Relaxed structures: InAs0.5P0.5/In0.4375Al0.5625As on InP(001)

Each layer is strained to the substrate's lattice, and an alloy is one quasirandom cell.

A superlattice of the two layers (Al14As38In34P10), relaxed in r2SCAN:
96
Lattice="8.3226 0 0 0 8.3226 0 0 0 35.6762" pbc="T T T"
In 0.023 4.195 0.718
In 4.172 8.301 0.73
In 8.307 8.289 0.687
In 4.14 4.184 0.761
P 2.073 4.176 2.239
As 6.251 4.191 2.29
As 2.069 8.312 2.263
As 6.25 8.292 2.296
In 2.075 2.135 3.76
In 6.248 2.081 3.822
In 2.109 6.191 3.803
In 6.208 6.24 3.9
As 0.021 2.1 5.371
As 4.141 2.096 5.36
As 0.026 6.225 5.383
P 4.13 6.223 5.359
In 0.054 0.003 6.92
In 4.156 4.206 6.913
In 4.111 8.274 6.864
In 0.003 4.161 6.97
P 2.095 4.175 8.415
P 6.226 4.179 8.411
P 2.098 8.307 8.42
As 6.229 8.308 8.411
In 2.118 2.083 9.864
In 6.202 2.13 9.912
In 2.077 6.238 9.913
In 6.249 6.196 9.961
As 0.017 2.098 11.428
P 4.142 2.1 11.392
P 0.019 6.22 11.427
P 4.146 6.224 11.395
In 4.155 0.002 12.827
In 4.11 4.161 12.889
In 0.005 8.274 12.928
In 0.059 4.206 12.99
As 6.203 4.167 14.446
As 6.199 8.316 14.437
P 2.129 4.178 14.481
As 2.123 8.308 14.456
In 2.136 2.115 15.972
In 6.191 2.077 16.004
In 2.183 6.211 16.019
In 6.144 6.244 16.015
As 8.316 6.238 17.437
As 0.01 2.084 17.476
P 4.175 6.245 17.647
As 4.152 2.076 17.667
Al 4.174 4.219 18.949
In 8.297 4.179 19.013
Al 4.169 8.263 18.979
In 8.311 8.304 19.007
As 2.199 4.26 20.394
As 2.185 8.225 20.433
As 6.109 4.166 20.469
As 6.132 8.318 20.492
Al 6.183 2.095 21.836
Al 2.129 6.224 21.848
Al 6.193 6.228 21.837
In 2.142 2.098 21.876
As 8.317 6.144 23.127
As 8.206 2.178 23.232
As 4.166 6.241 23.268
As 4.288 2.079 23.391
Al 8.284 4.194 24.646
Al 4.192 4.194 24.668
Al 4.194 8.288 24.671
In 8.28 8.29 24.659
As 2.185 0.003 26.046
As 2.085 4.162 25.95
As 6.229 4.274 26.067
As 6.125 8.216 26.165
In 2.147 2.108 27.584
In 6.188 2.107 27.58
In 2.144 6.218 27.582
Al 6.193 6.22 27.58
As 8.219 6.239 28.93
As 0.004 2.082 29.052
As 4.283 6.221 29.147
As 4.17 2.095 29.265
In 8.278 8.281 30.548
Al 4.198 4.192 30.58
In 8.281 4.201 30.551
Al 4.202 8.288 30.553
As 2.178 8.203 31.943
As 2.171 4.278 31.958
As 6.146 4.163 32.089
As 6.14 8.32 32.089
In 2.108 2.076 33.388
Al 6.212 2.086 33.446
Al 2.116 6.244 33.413
Al 6.209 6.236 33.442
As 0.01 6.235 34.729
As 8.237 2.088 34.831
As 4.152 6.234 34.808
As 4.247 2.089 34.891
